Relaxed structures from a DFT study of the step O-H* + HfCl4 → O-HfCl3* + HCl on α-cristobalite SiO2(101) with 4.9 single silanols per nm²

They can include metastable forms, forms that only their symmetry keeps from distorting, and reference structures, such as a clean host or a free molecule. Many lattices were held, and may come from another functional. Learned potentials proposed many of the starting structures, and made any amorphous part.

A slab (3 Cl, 15 H, 1 Hf, 64 O and 32 Si atoms), relaxed in r2SCAN+rVV10 with the first 40 atoms held:
115
Lattice="12.8567 0 0 -2.0524 12.6918 0 0 0 21" pbc="T T F"
H 7.08 2.814 4.75
H 3.353 5.987 4.75
H -0.375 9.16 4.75
H 8.755 12.333 4.75
H 1.73 0.184 5.224
H 10.859 3.357 5.224
H 7.132 6.53 5.224
H 3.405 9.703 5.224
O 5.86 1.102 6.082
Si 6.589 2.542 6.105
O 2.133 4.275 6.082
Si 2.862 5.715 6.105
O 11.262 7.448 6.082
Si -0.866 8.888 6.105
O 7.535 10.621 6.082
Si 8.264 12.061 6.105
O 9.267 0.518 6.524
O 5.539 3.691 6.524
O 1.812 6.864 6.524
O 10.941 10.037 6.524
Si 2.254 0.295 6.593
O 0 2.816 6.648
Si 11.383 3.467 6.593
O 9.129 5.989 6.648
Si 7.656 6.64 6.593
O 5.402 9.162 6.648
Si 3.929 9.813 6.593
O 1.675 12.335 6.648
O 2.383 1.84 7.04
O 11.512 5.013 7.04
O 7.785 8.186 7.04
O 4.058 11.358 7.04
Si 5.232 0.017 7.095
Si 1.505 3.19 7.095
Si 10.634 6.363 7.095
Si 6.907 9.536 7.095
O 7.806 2.577 7.164
O 4.078 5.75 7.164
O 0.351 8.923 7.164
O 9.481 12.096 7.164
Si 9.105 1.719 7.608
O 10.409 2.672 7.618
Si 5.378 4.896 7.607
O 6.683 5.848 7.616
Si 1.645 8.062 7.596
O 2.953 9.016 7.619
Si 10.784 11.238 7.605
O -0.774 12.198 7.614
O 5.227 0.656 8.581
O 1.529 3.835 8.569
O 10.65 7.003 8.574
O 6.966 10.166 8.578
O 8.905 1.155 9.115
O 5.184 4.366 9.123
O 1.397 7.456 9.07
O 10.624 10.661 9.104
Si 4.567 0.412 10.031
O 0.063 2.159 9.968
Si 0.847 3.577 10.003
O 9.235 5.315 10.001
Si 9.995 6.749 10.024
O 5.495 8.483 9.953
Si 6.307 9.885 10.016
O 1.727 11.688 10.011
O -0.178 4.779 10.334
O 5.269 11.09 10.33
O 3.581 1.624 10.421
O 8.966 7.945 10.368
Si 1.907 7.647 10.59
Si 11.084 10.876 10.646
Si 9.391 1.343 10.653
Si 5.658 4.565 10.662
O 3.384 7.012 10.75
O 10.867 0.743 10.876
O 7.13 3.952 10.883
O -0.308 10.255 10.929
O 2.056 9.214 10.95
O -1.652 12.446 11.009
O 5.763 0.386 11.129
Si 12.415 1.125 11.119
O 9.474 2.899 11.069
O 2.003 3.598 11.129
Si 8.678 4.304 11.148
O 5.758 6.121 11.107
O 11.166 6.782 11.138
Si 4.892 7.483 11.075
Si 1.253 10.604 11.125
O 7.429 9.89 11.171
Si 5.034 12.224 11.446
Si 3.335 2.781 11.54
Si -0.393 5.89 11.498
Si 8.785 9.062 11.539
O 8.354 0.51 11.595
O 4.611 3.771 11.603
O 0.896 6.871 11.584
O 10.01 10.116 11.574
O 5.006 8.358 12.451
O -0.226 1.829 12.573
O 8.868 5.012 12.601
O 1.65 11.208 12.575
O 4.666 11.386 12.85
O -0.744 5.16 12.908
H 4.992 10.464 12.861
H 0.64 1.71 12.987
O 2.978 2.156 12.99
H 9.768 5.03 12.957
H 8.478 7.428 13.031
O 8.663 8.372 12.99
H -0.394 4.273 13.054
H 4.614 8.051 13.276
H 3.705 1.923 13.587
Hf 2.717 11.567 14.131
Cl 5.645 1.078 14.374
Cl 3.619 9.607 15.089
Cl 0.981 11.876 15.65

A slab (3 Cl, 15 H, 1 Hf, 64 O and 32 Si atoms), relaxed in rev-vdW-DF2 with the first 40 atoms held:
115
Lattice="12.8567 0 0 -2.0524 12.6918 0 0 0 21" pbc="T T F"
H 7.08 2.814 4.75
H 3.353 5.987 4.75
H -0.375 9.16 4.75
H 8.755 12.333 4.75
H 1.73 0.184 5.224
H 10.859 3.357 5.224
H 7.132 6.53 5.224
H 3.405 9.703 5.224
O 5.86 1.102 6.082
Si 6.589 2.542 6.105
O 2.133 4.275 6.082
Si 2.862 5.715 6.105
O 11.262 7.448 6.082
Si -0.866 8.888 6.105
O 7.535 10.621 6.082
Si 8.264 12.061 6.105
O 9.267 0.518 6.524
O 5.539 3.691 6.524
O 1.812 6.864 6.524
O 10.941 10.037 6.524
Si 2.254 0.295 6.593
O 0 2.816 6.648
Si 11.383 3.467 6.593
O 9.129 5.989 6.648
Si 7.656 6.64 6.593
O 5.402 9.162 6.648
Si 3.929 9.813 6.593
O 1.675 12.335 6.648
O 2.383 1.84 7.04
O 11.512 5.013 7.04
O 7.785 8.186 7.04
O 4.058 11.358 7.04
Si 5.232 0.017 7.095
Si 1.505 3.19 7.095
Si 10.634 6.363 7.095
Si 6.907 9.536 7.095
O 7.806 2.577 7.164
O 4.078 5.75 7.164
O 0.351 8.923 7.164
O 9.481 12.096 7.164
Si 9.107 1.714 7.63
O 10.418 2.674 7.649
Si 5.38 4.891 7.629
O 6.693 5.849 7.648
Si 1.646 8.057 7.618
Si 10.784 11.233 7.626
O -0.764 12.197 7.646
O 2.962 9.016 7.65
O 5.23 0.664 8.595
O 1.533 3.843 8.581
O 10.653 7.016 8.584
O 6.97 10.176 8.589
O 8.896 1.137 9.144
O 1.383 7.438 9.099
O 10.599 10.645 9.132
O 5.174 4.347 9.152
O 0.072 2.138 9.99
Si 0.841 3.577 10.022
O 9.24 5.3 10.016
Si 9.989 6.754 10.04
O 5.496 8.47 9.972
Si 6.301 9.891 10.035
O 1.732 11.669 10.031
Si 4.561 0.413 10.054
O -0.211 4.775 10.348
O 5.239 11.094 10.343
O 3.549 1.623 10.44
O 8.935 7.945 10.383
Si 1.919 7.617 10.626
Si 9.405 1.319 10.69
Si 5.672 4.541 10.699
Si 11.09 10.847 10.68
O 3.399 6.952 10.77
O 10.884 0.685 10.906
O 7.146 3.896 10.911
O -0.298 10.186 10.931
O 2.103 9.191 10.997
O 9.527 2.884 11.113
Si 4.906 7.462 11.11
O -1.602 12.423 11.059
O 5.752 0.412 11.178
Si 12.436 1.1 11.161
O 1.995 3.628 11.169
Si 8.698 4.285 11.185
O 5.805 6.106 11.152
O 11.16 6.81 11.173
O 7.418 9.917 11.214
Si 1.262 10.576 11.156
Si -0.41 5.882 11.536
Si 5.019 12.219 11.491
Si 3.321 2.779 11.582
O 0.904 6.848 11.642
Si 8.766 9.053 11.583
O 10.015 10.098 11.634
O 8.36 0.498 11.654
O 4.621 3.757 11.663
O 5.003 8.351 12.494
O -0.218 1.819 12.625
O 8.881 5.009 12.647
O 1.625 11.191 12.623
O -0.794 5.137 12.946
H 4.966 10.426 12.889
O 4.644 11.362 12.897
H 0.661 1.705 13.041
O 2.944 2.144 13.039
H 9.792 5.009 13.007
O 8.617 8.343 13.037
H -0.44 4.239 13.09
H 8.492 7.377 13.062
H 4.624 8.023 13.329
H 3.68 1.894 13.638
Hf 2.677 11.527 14.206
Cl 5.596 1.045 14.476
Cl 3.597 9.567 15.161
Cl 0.917 11.8 15.713

A slab (3 Cl, 15 H, 1 Hf, 64 O and 32 Si atoms), relaxed in PBEsol with the first 40 atoms held:
115
Lattice="12.8567 0 0 -2.0524 12.6918 0 0 0 21" pbc="T T F"
H 7.08 2.814 4.75
H 3.353 5.987 4.75
H -0.375 9.16 4.75
H 8.755 12.333 4.75
H 1.73 0.184 5.224
H 10.859 3.357 5.224
H 7.132 6.53 5.224
H 3.405 9.703 5.224
O 5.86 1.102 6.082
Si 6.589 2.542 6.105
O 2.133 4.275 6.082
Si 2.862 5.715 6.105
O 11.262 7.448 6.082
Si -0.866 8.888 6.105
O 7.535 10.621 6.082
Si 8.264 12.061 6.105
O 9.267 0.518 6.524
O 5.539 3.691 6.524
O 1.812 6.864 6.524
O 10.941 10.037 6.524
Si 2.254 0.295 6.593
O 0 2.816 6.648
Si 11.383 3.467 6.593
O 9.129 5.989 6.648
Si 7.656 6.64 6.593
O 5.402 9.162 6.648
Si 3.929 9.813 6.593
O 1.675 12.335 6.648
O 2.383 1.84 7.04
O 11.512 5.013 7.04
O 7.785 8.186 7.04
O 4.058 11.358 7.04
Si 5.232 0.017 7.095
Si 1.505 3.19 7.095
Si 10.634 6.363 7.095
Si 6.907 9.536 7.095
O 7.806 2.577 7.164
O 4.078 5.75 7.164
O 0.351 8.923 7.164
O 9.481 12.096 7.164
Si 9.108 1.716 7.626
O 10.416 2.673 7.637
Si 5.382 4.895 7.625
O 6.692 5.849 7.634
Si 1.646 8.059 7.611
O 2.958 9.017 7.639
Si 10.785 11.237 7.621
O -0.765 12.197 7.634
O 5.22 0.638 8.601
O 1.537 3.831 8.581
O 10.657 7.005 8.582
O 6.968 10.163 8.591
O 8.91 1.16 9.147
O 1.386 7.45 9.094
O 10.61 10.678 9.136
O 5.197 4.389 9.162
O 0.064 2.137 9.981
Si 0.841 3.567 10.016
O 9.219 5.308 10.005
Si 9.985 6.748 10.032
O 5.464 8.484 9.962
Si 6.296 9.883 10.034
Si 4.563 0.411 10.066
O 1.707 11.688 10.08
O -0.206 4.766 10.327
O 5.259 11.101 10.341
O 3.58 1.642 10.44
O 8.949 7.95 10.362
Si 1.882 7.632 10.629
Si 9.38 1.351 10.702
Si 5.65 4.599 10.719
Si 11.058 10.879 10.693
O 3.365 6.996 10.802
O 10.861 0.753 10.959
O 7.122 3.985 10.985
O 2.036 9.2 11.007
O -0.334 10.238 10.98
O 9.463 2.91 11.131
Si 4.866 7.516 11.125
O -1.659 12.446 11.096
O 5.756 0.4 11.179
Si 12.418 1.142 11.18
O 1.986 3.614 11.164
Si 8.685 4.333 11.206
O 5.751 6.157 11.188
O 11.15 6.789 11.164
O 7.406 9.883 11.214
Si 1.228 10.594 11.193
Si -0.423 5.86 11.516
Si 5.022 12.213 11.492
Si 3.324 2.79 11.577
O 0.875 6.839 11.63
Si 8.762 9.037 11.572
O 9.983 10.109 11.623
O 8.346 0.508 11.652
O 4.595 3.795 11.656
O 4.969 8.448 12.473
O -0.194 1.895 12.618
O 8.951 5.073 12.643
O 1.62 11.168 12.666
H 4.939 10.384 12.82
O -0.817 5.093 12.909
H 9.89 5.064 12.939
O 4.652 11.338 12.884
H 0.714 1.82 12.982
O 2.943 2.159 13.029
H -0.511 4.167 12.999
H 8.588 7.329 13.015
O 8.625 8.306 13.01
H 4.556 8.196 13.323
H 3.676 1.831 13.6
Hf 2.724 11.448 14.209
Cl 5.525 0.992 14.466
Cl 3.694 9.479 15.095
Cl 1.053 11.607 15.809
